Relaxed structures from a DFT study of an adlayer of SiF on Si-terminated C49-TiSi2(021) (axes a < c < b)

They can include metastable forms and reference structures, such as a clean host or a free molecule. Learned potentials proposed many of the starting structures, and made any amorphous part.

A slab (F8Si68Ti30), relaxed in rev-vdW-DF2 with the first 50 atoms held:
106
Lattice="11.7086 0 0 -1.6479 11.592 0 0 0 25" pbc="T T F"
Si 1.822 2.099 6
Si 10.859 4.418 6
Si 8.188 6.736 6
Si 5.517 9.055 6
Si 2.845 11.373 6
Si 8.806 2.053 6.371
Si 6.135 4.371 6.371
Si 3.464 6.689 6.371
Si 0.793 9.008 6.371
Si 9.83 11.326 6.371
Ti 7.108 0.096 7.026
Ti 4.437 2.414 7.026
Ti 1.766 4.732 7.026
Ti -0.906 7.051 7.026
Ti 8.132 9.369 7.026
Ti 11.299 2.226 7.299
Ti 8.627 4.544 7.299
Ti 5.956 6.863 7.299
Ti 3.285 9.181 7.299
Ti 0.614 11.499 7.299
Si 9.6 0.269 7.954
Si 6.929 2.587 7.954
Si 4.258 4.906 7.954
Si 1.586 7.224 7.954
Si -1.085 9.543 7.954
Si 4.876 0.222 8.325
Si 2.205 2.541 8.325
Si -0.466 4.859 8.325
Si 8.571 7.177 8.325
Si 5.9 9.496 8.325
Si 0.732 0.844 9.162
Si 9.77 3.162 9.162
Si 7.098 5.481 9.162
Si 4.427 7.799 9.162
Si 1.756 10.117 9.162
Si 7.717 0.797 9.533
Si 5.045 3.115 9.533
Si 2.374 5.434 9.533
Si -0.297 7.752 9.533
Si 8.74 10.07 9.533
Ti 3.347 1.158 10.188
Ti 0.676 3.477 10.188
Ti 9.713 5.795 10.188
Ti 7.042 8.114 10.188
Ti 4.371 10.432 10.188
Ti 10.209 0.97 10.46
Ti 7.538 3.289 10.46
Ti 4.866 5.607 10.46
Ti 2.195 7.926 10.46
Ti -0.476 10.244 10.46
Si 5.845 1.351 11.117
Si 3.164 3.637 11.103
Si 0.499 5.984 11.087
Si 9.524 8.315 11.13
Si 6.902 10.588 11.103
Si 1.129 1.262 11.525
Si 10.143 3.619 11.479
Si 7.507 5.923 11.483
Si 4.836 8.285 11.467
Si 2.128 10.572 11.51
Si 6.042 4.256 12.349
Si 3.386 6.634 12.328
Si 8.717 1.934 12.361
Si 0.684 8.901 12.364
Si 10.291 6.448 12.645
Si 4.985 11.111 12.603
Si 9.813 11.271 12.588
Si 1.266 4.24 12.735
Si 3.968 1.834 12.792
Si 7.624 8.739 12.803
Ti 5.894 6.802 13.177
Ti 11.275 2.279 13.316
Ti 8.607 4.5 13.336
Ti 3.284 9.153 13.295
Ti 3.764 4.43 13.484
Ti 1.15 6.69 13.515
Ti 7.443 11.298 13.53
Ti 0.658 11.466 13.526
Ti 6.483 2.068 13.575
Ti 10.159 8.922 13.624
Si 2.018 2.519 14.312
Si -0.619 4.793 14.281
Si 5.761 9.398 14.299
Si 8.465 6.97 14.399
Si 3.331 11.533 14.382
Si 6.182 4.615 14.725
Si 3.571 6.709 14.702
Si 8.896 2.217 14.807
Si 1.067 8.969 14.753
Si 7.305 0.296 15.319
Si 10.836 0.839 15.301
Si -0.731 7.097 15.298
Si 8.656 10.087 15.383
Si 4.122 3.169 15.611
Si -0.629 10.566 15.558
Si 3.321 0.931 15.753
Si 5.139 7.93 16.052
Si 6.978 6.369 16.18
F 8.151 9.551 16.825
F 7.322 0.241 16.933
F -0.707 7.087 16.909
F 4.093 3.793 17.108
F -0.485 10.308 17.152
F 3.119 0.571 17.31
F 4.462 8.619 17.349
F 7.629 5.887 17.578

A slab (F8Si68Ti30), relaxed in rev-vdW-DF2 with the first 50 atoms held:
106
Lattice="11.7086 0 0 -1.6479 11.592 0 0 0 25" pbc="T T F"
Si 1.822 2.099 6
Si 10.859 4.418 6
Si 8.188 6.736 6
Si 5.517 9.055 6
Si 2.845 11.373 6
Si 8.806 2.053 6.371
Si 6.135 4.371 6.371
Si 3.464 6.689 6.371
Si 0.793 9.008 6.371
Si 9.83 11.326 6.371
Ti 7.108 0.096 7.026
Ti 4.437 2.414 7.026
Ti 1.766 4.732 7.026
Ti -0.906 7.051 7.026
Ti 8.132 9.369 7.026
Ti 11.299 2.226 7.299
Ti 8.627 4.544 7.299
Ti 5.956 6.863 7.299
Ti 3.285 9.181 7.299
Ti 0.614 11.499 7.299
Si 9.6 0.269 7.954
Si 6.929 2.587 7.954
Si 4.258 4.906 7.954
Si 1.586 7.224 7.954
Si -1.085 9.543 7.954
Si 4.876 0.222 8.325
Si 2.205 2.541 8.325
Si -0.466 4.859 8.325
Si 8.571 7.177 8.325
Si 5.9 9.496 8.325
Si 0.732 0.844 9.162
Si 9.77 3.162 9.162
Si 7.098 5.481 9.162
Si 4.427 7.799 9.162
Si 1.756 10.117 9.162
Si 7.717 0.797 9.533
Si 5.045 3.115 9.533
Si 2.374 5.434 9.533
Si -0.297 7.752 9.533
Si 8.74 10.07 9.533
Ti 3.347 1.158 10.188
Ti 0.676 3.477 10.188
Ti 9.713 5.795 10.188
Ti 7.042 8.114 10.188
Ti 4.371 10.432 10.188
Ti 10.209 0.97 10.46
Ti 7.538 3.289 10.46
Ti 4.866 5.607 10.46
Ti 2.195 7.926 10.46
Ti -0.476 10.244 10.46
Si 5.846 1.35 11.103
Si 3.163 3.644 11.147
Si 0.511 5.973 11.099
Si 9.528 8.303 11.122
Si 6.893 10.594 11.11
Si 1.119 1.281 11.509
Si 10.159 3.623 11.501
Si 7.484 5.951 11.511
Si 4.818 8.258 11.486
Si 2.151 10.573 11.498
Si 8.716 1.943 12.348
Si 3.371 6.569 12.333
Si 6.016 4.287 12.378
Si 0.713 8.901 12.357
Si 9.761 11.217 12.412
Si 10.319 6.487 12.616
Si 4.999 11.107 12.605
Si 1.224 4.198 12.746
Si 4.004 1.831 12.765
Si 7.649 8.753 12.772
Ti 8.601 4.52 13.323
Ti 3.274 9.158 13.344
Ti 11.238 2.2 13.387
Ti 5.866 6.88 13.368
Ti 0.63 11.447 13.401
Ti 6.483 2.042 13.545
Ti 1.16 6.677 13.544
Ti 3.768 4.402 13.581
Ti 10.174 8.954 13.594
Ti 7.473 11.312 13.559
Si 2.019 2.32 14.251
Si 5.76 9.452 14.274
Si 10.945 4.923 14.445
Si 3.307 11.572 14.402
Si 8.676 7.017 14.458
Si 8.939 2.184 14.72
Si 3.615 6.922 14.672
Si 0.948 9.143 14.728
Si 0.024 0.007 14.775
Si 6.33 4.44 14.756
Si 7.294 0.24 15.321
Si -0.568 7.262 15.377
Si 8.592 9.867 15.357
Si 2.104 5.05 15.549
Si 0.398 3.286 15.722
Si 6.817 6.517 15.713
Si 3.376 1.079 15.814
Si 4.297 3.291 15.764
F 7.324 0.251 16.935
F 8.303 9.575 16.916
F -0.593 7.26 16.991
F 2.296 5.542 17.091
F 2.88 0.498 17.233
F 0.021 2.764 17.199
F 6.453 6.853 17.243
F 4.636 3.715 17.291

A slab (F8Si68Ti30), relaxed in rev-vdW-DF2 with the first 50 atoms held:
106
Lattice="11.7086 0 0 -1.6479 11.592 0 0 0 25" pbc="T T F"
Si 1.822 2.099 6
Si 10.859 4.418 6
Si 8.188 6.736 6
Si 5.517 9.055 6
Si 2.845 11.373 6
Si 8.806 2.053 6.371
Si 6.135 4.371 6.371
Si 3.464 6.689 6.371
Si 0.793 9.008 6.371
Si 9.83 11.326 6.371
Ti 7.108 0.096 7.026
Ti 4.437 2.414 7.026
Ti 1.766 4.732 7.026
Ti -0.906 7.051 7.026
Ti 8.132 9.369 7.026
Ti 11.299 2.226 7.299
Ti 8.627 4.544 7.299
Ti 5.956 6.863 7.299
Ti 3.285 9.181 7.299
Ti 0.614 11.499 7.299
Si 9.6 0.269 7.954
Si 6.929 2.587 7.954
Si 4.258 4.906 7.954
Si 1.586 7.224 7.954
Si -1.085 9.543 7.954
Si 4.876 0.222 8.325
Si 2.205 2.541 8.325
Si -0.466 4.859 8.325
Si 8.571 7.177 8.325
Si 5.9 9.496 8.325
Si 0.732 0.844 9.162
Si 9.77 3.162 9.162
Si 7.098 5.481 9.162
Si 4.427 7.799 9.162
Si 1.756 10.117 9.162
Si 7.717 0.797 9.533
Si 5.045 3.115 9.533
Si 2.374 5.434 9.533
Si -0.297 7.752 9.533
Si 8.74 10.07 9.533
Ti 3.347 1.158 10.188
Ti 0.676 3.477 10.188
Ti 9.713 5.795 10.188
Ti 7.042 8.114 10.188
Ti 4.371 10.432 10.188
Ti 10.209 0.97 10.46
Ti 7.538 3.289 10.46
Ti 4.866 5.607 10.46
Ti 2.195 7.926 10.46
Ti -0.476 10.244 10.46
Si 5.827 1.335 11.124
Si 3.178 3.646 11.127
Si 0.513 5.977 11.115
Si 9.522 8.312 11.1
Si 6.869 10.628 11.101
Si 1.103 1.284 11.51
Si 10.148 3.64 11.463
Si 7.489 5.946 11.51
Si 4.82 8.257 11.524
Si 2.197 10.562 11.492
Si 8.728 1.931 12.317
Si 6.032 4.26 12.337
Si 3.356 6.565 12.36
Si 0.712 8.916 12.376
Si 9.805 11.275 12.57
Si 3.946 1.861 12.722
Si 1.299 4.135 12.669
Si 10.318 6.463 12.652
Si 7.58 8.823 12.693
Si 4.986 11.101 12.76
Ti 11.187 2.26 13.287
Ti 0.686 11.449 13.274
Ti 8.647 4.505 13.364
Ti 5.93 6.82 13.397
Ti 3.264 9.15 13.42
Ti 6.498 2.044 13.52
Ti 10.14 8.936 13.541
Ti 3.788 4.346 13.59
Ti 1.064 6.693 13.59
Ti 7.465 11.33 13.58
Si -0.525 4.753 14.246
Si 8.434 7.124 14.2
Si 4.805 0.15 14.32
Si 5.812 9.432 14.326
Si 8.836 2.218 14.651
Si 6.261 4.439 14.688
Si 3.596 6.789 14.717
Si 0.98 9.093 14.8
Si 1.354 2.78 14.886
Si -0.678 10.715 15.257
Si 10.826 0.894 15.407
Si 4.71 2.581 15.429
Si 1.981 5.04 15.44
Si 8.695 9.999 15.37
Si -0.867 7.08 15.507
Si 2.795 1.081 15.602
Si 9.217 5.245 15.84
Si 7.058 6.236 16
F 8.358 9.507 16.87
F 10.685 1.271 16.98
F 5.214 2.705 16.976
F 1.968 5.255 17.042
F -0.485 7.551 17.015
F 2.816 0.537 17.134
F 9.625 4.313 17.108
F 6.293 6.88 17.263

A slab (F8Si68Ti30), relaxed in rev-vdW-DF2 with the first 50 atoms held:
106
Lattice="11.7086 0 0 -1.6479 11.592 0 0 0 25" pbc="T T F"
Si 1.822 2.099 6
Si 10.859 4.418 6
Si 8.188 6.736 6
Si 5.517 9.055 6
Si 2.845 11.373 6
Si 8.806 2.053 6.371
Si 6.135 4.371 6.371
Si 3.464 6.689 6.371
Si 0.793 9.008 6.371
Si 9.83 11.326 6.371
Ti 7.108 0.096 7.026
Ti 4.437 2.414 7.026
Ti 1.766 4.732 7.026
Ti -0.906 7.051 7.026
Ti 8.132 9.369 7.026
Ti 11.299 2.226 7.299
Ti 8.627 4.544 7.299
Ti 5.956 6.863 7.299
Ti 3.285 9.181 7.299
Ti 0.614 11.499 7.299
Si 9.6 0.269 7.954
Si 6.929 2.587 7.954
Si 4.258 4.906 7.954
Si 1.586 7.224 7.954
Si -1.085 9.543 7.954
Si 4.876 0.222 8.325
Si 2.205 2.541 8.325
Si -0.466 4.859 8.325
Si 8.571 7.177 8.325
Si 5.9 9.496 8.325
Si 0.732 0.844 9.162
Si 9.77 3.162 9.162
Si 7.098 5.481 9.162
Si 4.427 7.799 9.162
Si 1.756 10.117 9.162
Si 7.717 0.797 9.533
Si 5.045 3.115 9.533
Si 2.374 5.434 9.533
Si -0.297 7.752 9.533
Si 8.74 10.07 9.533
Ti 3.347 1.158 10.188
Ti 0.676 3.477 10.188
Ti 9.713 5.795 10.188
Ti 7.042 8.114 10.188
Ti 4.371 10.432 10.188
Ti 10.209 0.97 10.46
Ti 7.538 3.289 10.46
Ti 4.866 5.607 10.46
Ti 2.195 7.926 10.46
Ti -0.476 10.244 10.46
Si 5.829 1.363 11.098
Si 3.152 3.639 11.13
Si 0.518 5.966 11.089
Si 9.53 8.298 11.126
Si 6.896 10.594 11.124
Si 1.151 1.287 11.478
Si 10.156 3.638 11.481
Si 7.477 5.944 11.517
Si 4.835 8.255 11.509
Si 2.147 10.571 11.518
Si 8.73 1.94 12.335
Si 9.734 11.226 12.344
Si 6.019 4.266 12.358
Si 3.378 6.597 12.358
Si 0.703 8.911 12.365
Si 10.333 6.467 12.628
Si 4.987 11.136 12.595
Si 3.968 1.829 12.791
Si 1.199 4.178 12.759
Si 7.654 8.782 12.876
Ti 11.252 2.148 13.176
Ti 8.632 4.54 13.352
Ti 5.894 6.816 13.406
Ti 3.282 9.147 13.379
Ti 0.584 11.514 13.436
Ti 6.506 2.043 13.508
Ti 3.73 4.372 13.53
Ti 1.088 6.681 13.508
Ti 10.19 9.021 13.551
Ti 7.495 11.361 13.571
Si 8.701 7.044 14.348
Si 5.791 9.568 14.287
Si 4.92 0.005 14.367
Si 1.869 2.468 14.425
Si -0.628 4.754 14.423
Si 8.889 2.334 14.736
Si 6.15 4.29 14.735
Si 3.339 6.646 14.737
Si 0.952 9.155 14.747
Si 10.015 11.441 14.694
Si 7.252 0.383 15.305
Si -0.595 7.322 15.329
Si 3.993 3.232 15.732
Si 7.075 6.159 15.696
Si 4.952 7.969 15.661
Si 3.275 0.943 15.779
Si 10.621 1.484 16.082
Si 0.357 3.344 16.079
F 7.214 0.358 16.917
F -0.695 7.247 16.939
F 2.9 0.327 17.223
F 4.066 3.82 17.235
F 7.206 6.225 17.299
F 4.986 8.163 17.259
F 10.14 0.752 17.438
F 1.012 3.985 17.413

A slab (F10Si70Ti30), relaxed in rev-vdW-DF2 with the first 50 atoms held:
110
Lattice="11.7086 0 0 -1.6479 11.592 0 0 0 25" pbc="T T F"
Si 1.822 2.099 6
Si 10.859 4.418 6
Si 8.188 6.736 6
Si 5.517 9.055 6
Si 2.845 11.373 6
Si 8.806 2.053 6.371
Si 6.135 4.371 6.371
Si 3.464 6.689 6.371
Si 0.793 9.008 6.371
Si 9.83 11.326 6.371
Ti 7.108 0.096 7.026
Ti 4.437 2.414 7.026
Ti 1.766 4.732 7.026
Ti -0.906 7.051 7.026
Ti 8.132 9.369 7.026
Ti 11.299 2.226 7.299
Ti 8.627 4.544 7.299
Ti 5.956 6.863 7.299
Ti 3.285 9.181 7.299
Ti 0.614 11.499 7.299
Si 9.6 0.269 7.954
Si 6.929 2.587 7.954
Si 4.258 4.906 7.954
Si 1.586 7.224 7.954
Si -1.085 9.543 7.954
Si 4.876 0.222 8.325
Si 2.205 2.541 8.325
Si -0.466 4.859 8.325
Si 8.571 7.177 8.325
Si 5.9 9.496 8.325
Si 0.732 0.844 9.162
Si 9.77 3.162 9.162
Si 7.098 5.481 9.162
Si 4.427 7.799 9.162
Si 1.756 10.117 9.162
Si 7.717 0.797 9.533
Si 5.045 3.115 9.533
Si 2.374 5.434 9.533
Si -0.297 7.752 9.533
Si 8.74 10.07 9.533
Ti 3.347 1.158 10.188
Ti 0.676 3.477 10.188
Ti 9.713 5.795 10.188
Ti 7.042 8.114 10.188
Ti 4.371 10.432 10.188
Ti 10.209 0.97 10.46
Ti 7.538 3.289 10.46
Ti 4.866 5.607 10.46
Ti 2.195 7.926 10.46
Ti -0.476 10.244 10.46
Si 5.846 1.352 11.093
Si 3.177 3.645 11.121
Si 0.51 5.977 11.111
Si 9.522 8.305 11.087
Si 6.888 10.62 11.082
Si 1.098 1.276 11.501
Si 10.159 3.604 11.501
Si 7.48 5.949 11.505
Si 4.816 8.249 11.504
Si 2.163 10.556 11.475
Si 3.35 6.577 12.347
Si 8.71 1.933 12.363
Si 6.017 4.275 12.356
Si 0.717 8.908 12.373
Si 10.318 6.473 12.637
Si 4.983 11.103 12.604
Si 9.818 11.263 12.562
Si 4.022 1.847 12.726
Si 1.27 4.194 12.701
Si 7.598 8.83 12.682
Ti 8.616 4.537 13.34
Ti 0.682 11.494 13.309
Ti 11.262 2.215 13.419
Ti 5.928 6.845 13.425
Ti 3.264 9.163 13.361
Ti 6.464 2.044 13.546
Ti 10.167 8.922 13.521
Ti 3.763 4.406 13.566
Ti 1.081 6.691 13.605
Ti 7.455 11.301 13.572
Si 2.082 2.335 14.194
Si 8.452 7.138 14.187
Si -0.639 4.751 14.293
Si 5.737 9.477 14.278
Si 3.267 11.556 14.38
Si 6.313 4.453 14.725
Si 3.608 6.894 14.689
Si 8.763 2.307 14.765
Si 0.966 9.121 14.798
Si 7.232 0.313 15.317
Si 8.732 9.906 15.327
Si -0.716 10.756 15.263
Si 10.578 0.81 15.511
Si 2.057 5.092 15.533
Si -0.747 7.045 15.505
Si 0.509 3.192 15.734
Si 4.334 3.312 15.748
Si 3.415 1.105 15.8
Si 9.142 5.303 15.837
Si 6.993 6.353 15.972
F 8.275 9.385 16.786
F 7.247 0.27 16.928
F -0.432 7.48 17.038
F 10.296 0.891 17.104
F 9.468 4.384 17.143
F 2.204 5.529 17.092
F 2.963 0.556 17.248
F 0.41 2.824 17.296
F 4.611 3.778 17.276
F 6.265 6.998 17.253

A slab (F10Si70Ti30), relaxed in rev-vdW-DF2 with the first 50 atoms held:
110
Lattice="11.7086 0 0 -1.6479 11.592 0 0 0 25" pbc="T T F"
Si 1.822 2.099 6
Si 10.859 4.418 6
Si 8.188 6.736 6
Si 5.517 9.055 6
Si 2.845 11.373 6
Si 8.806 2.053 6.371
Si 6.135 4.371 6.371
Si 3.464 6.689 6.371
Si 0.793 9.008 6.371
Si 9.83 11.326 6.371
Ti 7.108 0.096 7.026
Ti 4.437 2.414 7.026
Ti 1.766 4.732 7.026
Ti -0.906 7.051 7.026
Ti 8.132 9.369 7.026
Ti 11.299 2.226 7.299
Ti 8.627 4.544 7.299
Ti 5.956 6.863 7.299
Ti 3.285 9.181 7.299
Ti 0.614 11.499 7.299
Si 9.6 0.269 7.954
Si 6.929 2.587 7.954
Si 4.258 4.906 7.954
Si 1.586 7.224 7.954
Si -1.085 9.543 7.954
Si 4.876 0.222 8.325
Si 2.205 2.541 8.325
Si -0.466 4.859 8.325
Si 8.571 7.177 8.325
Si 5.9 9.496 8.325
Si 0.732 0.844 9.162
Si 9.77 3.162 9.162
Si 7.098 5.481 9.162
Si 4.427 7.799 9.162
Si 1.756 10.117 9.162
Si 7.717 0.797 9.533
Si 5.045 3.115 9.533
Si 2.374 5.434 9.533
Si -0.297 7.752 9.533
Si 8.74 10.07 9.533
Ti 3.347 1.158 10.188
Ti 0.676 3.477 10.188
Ti 9.713 5.795 10.188
Ti 7.042 8.114 10.188
Ti 4.371 10.432 10.188
Ti 10.209 0.97 10.46
Ti 7.538 3.289 10.46
Ti 4.866 5.607 10.46
Ti 2.195 7.926 10.46
Ti -0.476 10.244 10.46
Si 5.841 1.35 11.091
Si 3.165 3.648 11.13
Si 0.514 5.974 11.104
Si 9.524 8.303 11.09
Si 6.893 10.613 11.088
Si 1.093 1.283 11.507
Si 10.158 3.595 11.491
Si 7.479 5.95 11.497
Si 4.825 8.252 11.5
Si 2.159 10.561 11.486
Si 6.013 4.262 12.338
Si 3.372 6.579 12.345
Si 8.703 1.926 12.355
Si 0.718 8.908 12.372
Si 10.325 6.462 12.615
Si 4.984 11.102 12.604
Si 9.812 11.274 12.57
Si 4.011 1.851 12.73
Si 1.255 4.215 12.724
Si 7.614 8.816 12.697
Ti 8.599 4.524 13.304
Ti 0.66 11.503 13.328
Ti 11.252 2.237 13.433
Ti 5.957 6.843 13.427
Ti 3.275 9.165 13.358
Ti 6.458 2.034 13.541
Ti 10.163 8.924 13.525
Ti 3.769 4.41 13.564
Ti 1.132 6.697 13.577
Ti 7.452 11.299 13.572
Si 2.056 2.358 14.208
Si 8.516 7.099 14.229
Si 5.745 9.466 14.27
Si 10.97 4.879 14.442
Si 3.267 11.556 14.383
Si 8.761 2.296 14.748
Si 6.325 4.449 14.706
Si 3.65 6.921 14.684
Si 1.004 9.114 14.825
Si 7.249 0.32 15.317
Si 8.747 9.938 15.34
Si -0.691 10.725 15.31
Si -0.596 7.2 15.378
Si 10.601 0.828 15.512
Si 2.114 5.155 15.549
Si 0.508 3.307 15.743
Si 4.333 3.293 15.726
Si 3.382 1.092 15.79
Si 8.745 5.039 15.777
Si 6.845 6.465 15.935
F 8.26 9.381 16.778
F 7.253 0.269 16.927
F -0.673 7.309 16.988
F 10.309 0.932 17.102
F 2.318 5.565 17.112
F 9.223 4.386 17.175
F 2.963 0.565 17.256
F 0.374 2.915 17.297
F 4.651 3.728 17.255
F 6.204 7.093 17.265

A slab (F10Si70Ti30), relaxed in rev-vdW-DF2 with the first 50 atoms held:
110
Lattice="11.7086 0 0 -1.6479 11.592 0 0 0 25" pbc="T T F"
Si 1.822 2.099 6
Si 10.859 4.418 6
Si 8.188 6.736 6
Si 5.517 9.055 6
Si 2.845 11.373 6
Si 8.806 2.053 6.371
Si 6.135 4.371 6.371
Si 3.464 6.689 6.371
Si 0.793 9.008 6.371
Si 9.83 11.326 6.371
Ti 7.108 0.096 7.026
Ti 4.437 2.414 7.026
Ti 1.766 4.732 7.026
Ti -0.906 7.051 7.026
Ti 8.132 9.369 7.026
Ti 11.299 2.226 7.299
Ti 8.627 4.544 7.299
Ti 5.956 6.863 7.299
Ti 3.285 9.181 7.299
Ti 0.614 11.499 7.299
Si 9.6 0.269 7.954
Si 6.929 2.587 7.954
Si 4.258 4.906 7.954
Si 1.586 7.224 7.954
Si -1.085 9.543 7.954
Si 4.876 0.222 8.325
Si 2.205 2.541 8.325
Si -0.466 4.859 8.325
Si 8.571 7.177 8.325
Si 5.9 9.496 8.325
Si 0.732 0.844 9.162
Si 9.77 3.162 9.162
Si 7.098 5.481 9.162
Si 4.427 7.799 9.162
Si 1.756 10.117 9.162
Si 7.717 0.797 9.533
Si 5.045 3.115 9.533
Si 2.374 5.434 9.533
Si -0.297 7.752 9.533
Si 8.74 10.07 9.533
Ti 3.347 1.158 10.188
Ti 0.676 3.477 10.188
Ti 9.713 5.795 10.188
Ti 7.042 8.114 10.188
Ti 4.371 10.432 10.188
Ti 10.209 0.97 10.46
Ti 7.538 3.289 10.46
Ti 4.866 5.607 10.46
Ti 2.195 7.926 10.46
Ti -0.476 10.244 10.46
Si 5.838 1.34 11.136
Si 3.153 3.655 11.134
Si 0.507 5.979 11.124
Si 9.55 8.285 11.117
Si 6.865 10.63 11.109
Si 1.139 1.282 11.494
Si 10.16 3.624 11.507
Si 7.49 5.948 11.497
Si 4.815 8.254 11.488
Si 2.152 10.557 11.506
Si 6.036 4.259 12.313
Si 8.678 1.96 12.364
Si 3.386 6.569 12.351
Si 0.692 8.894 12.351
Si 9.736 11.205 12.366
Si 7.652 8.815 12.626
Si 3.937 1.857 12.71
Si 1.213 4.18 12.697
Si 10.334 6.456 12.691
Si 5.006 11.097 12.761
Ti 11.27 2.138 13.288
Ti 8.581 4.546 13.368
Ti 5.948 6.873 13.377
Ti 3.282 9.132 13.358
Ti 0.583 11.442 13.393
Ti 6.418 2.089 13.573
Ti 3.819 4.359 13.551
Ti 1.158 6.706 13.573
Ti 10.126 8.985 13.596
Ti 7.482 11.354 13.569
Si 4.724 0.026 14.302
Si 8.502 7.151 14.29
Si 5.915 9.32 14.358
Si 2.048 2.587 14.458
Si 9.063 2.268 14.696
Si 6.234 4.565 14.67
Si 3.644 6.836 14.71
Si 0.968 9.179 14.701
Si 10.006 11.541 14.73
Si -0.615 5.199 14.763
Si 2.042 4.984 15.377
Si 8.447 9.796 15.351
Si 4.692 2.641 15.493
Si -0.667 7.529 15.502
Si -0.023 3.082 15.592
Si 2.967 0.802 15.713
Si 7.175 1.127 15.787
Si 8.461 5.1 15.823
Si 6.667 6.671 15.872
Si 4.554 10.523 15.875
F 4.838 3.105 17.047
F 2.168 5.112 16.988
F 8.311 9.625 16.953
F -0.143 2.671 17.142
F -0.621 7.663 17.111
F 2.66 0.363 17.23
F 8.989 4.552 17.242
F 6.077 7.325 17.216
F 7.385 1.665 17.301
F 4.038 9.919 17.275

A slab (F10Si70Ti30), relaxed in rev-vdW-DF2 with the first 50 atoms held:
110
Lattice="11.7086 0 0 -1.6479 11.592 0 0 0 25" pbc="T T F"
Si 1.822 2.099 6
Si 10.859 4.418 6
Si 8.188 6.736 6
Si 5.517 9.055 6
Si 2.845 11.373 6
Si 8.806 2.053 6.371
Si 6.135 4.371 6.371
Si 3.464 6.689 6.371
Si 0.793 9.008 6.371
Si 9.83 11.326 6.371
Ti 7.108 0.096 7.026
Ti 4.437 2.414 7.026
Ti 1.766 4.732 7.026
Ti -0.906 7.051 7.026
Ti 8.132 9.369 7.026
Ti 11.299 2.226 7.299
Ti 8.627 4.544 7.299
Ti 5.956 6.863 7.299
Ti 3.285 9.181 7.299
Ti 0.614 11.499 7.299
Si 9.6 0.269 7.954
Si 6.929 2.587 7.954
Si 4.258 4.906 7.954
Si 1.586 7.224 7.954
Si -1.085 9.543 7.954
Si 4.876 0.222 8.325
Si 2.205 2.541 8.325
Si -0.466 4.859 8.325
Si 8.571 7.177 8.325
Si 5.9 9.496 8.325
Si 0.732 0.844 9.162
Si 9.77 3.162 9.162
Si 7.098 5.481 9.162
Si 4.427 7.799 9.162
Si 1.756 10.117 9.162
Si 7.717 0.797 9.533
Si 5.045 3.115 9.533
Si 2.374 5.434 9.533
Si -0.297 7.752 9.533
Si 8.74 10.07 9.533
Ti 3.347 1.158 10.188
Ti 0.676 3.477 10.188
Ti 9.713 5.795 10.188
Ti 7.042 8.114 10.188
Ti 4.371 10.432 10.188
Ti 10.209 0.97 10.46
Ti 7.538 3.289 10.46
Ti 4.866 5.607 10.46
Ti 2.195 7.926 10.46
Ti -0.476 10.244 10.46
Si 5.844 1.33 11.147
Si 3.177 3.638 11.137
Si 0.512 5.967 11.125
Si 9.527 8.289 11.139
Si 6.874 10.618 11.11
Si 1.152 1.273 11.493
Si 10.16 3.632 11.476
Si 7.491 5.929 11.513
Si 4.85 8.279 11.52
Si 2.112 10.588 11.48
Si 8.721 1.934 12.334
Si 0.673 8.88 12.337
Si 6.034 4.258 12.369
Si 3.4 6.637 12.389
Si 9.74 11.202 12.352
Si 1.264 4.164 12.734
Si 10.33 6.454 12.694
Si 7.572 8.854 12.728
Si 5.001 11.065 12.652
Si 3.989 1.822 12.808
Ti 11.26 2.174 13.185
Ti 3.163 9.157 13.257
Ti 8.659 4.514 13.381
Ti 5.951 6.789 13.379
Ti 3.751 4.394 13.537
Ti 7.501 11.365 13.541
Ti 0.622 11.46 13.467
Ti 6.507 2.044 13.567
Ti 1.118 6.677 13.579
Ti 10.167 8.969 13.603
Si 8.4 7.125 14.172
Si 1.953 2.478 14.441
Si -0.514 4.675 14.403
Si 3.286 11.484 14.381
Si 8.946 2.29 14.725
Si 6.248 4.407 14.736
Si 0.957 9.128 14.676
Si 10.059 11.491 14.735
Si 3.55 6.715 14.761
Si 6.381 9.543 14.944
Si 7.253 0.349 15.361
Si -0.684 7.098 15.524
Si 4.202 8.919 15.516
Si 8.685 9.448 15.572
Si 4.231 3.153 15.668
Si 3.344 0.914 15.783
Si 9.211 5.372 15.882
Si 7.021 6.268 15.978
Si 0.502 3.344 16.113
Si 10.7 1.553 16.15
F 7.257 0.51 16.971
F -0.14 7.401 17.026
F 3.814 9.132 17.063
F 4.325 3.702 17.189
F 9.539 4.524 17.242
F 8.951 9.46 17.163
F 2.954 0.387 17.254
F 6.287 6.928 17.26
F 1.14 4.051 17.417
F 10.156 0.865 17.501
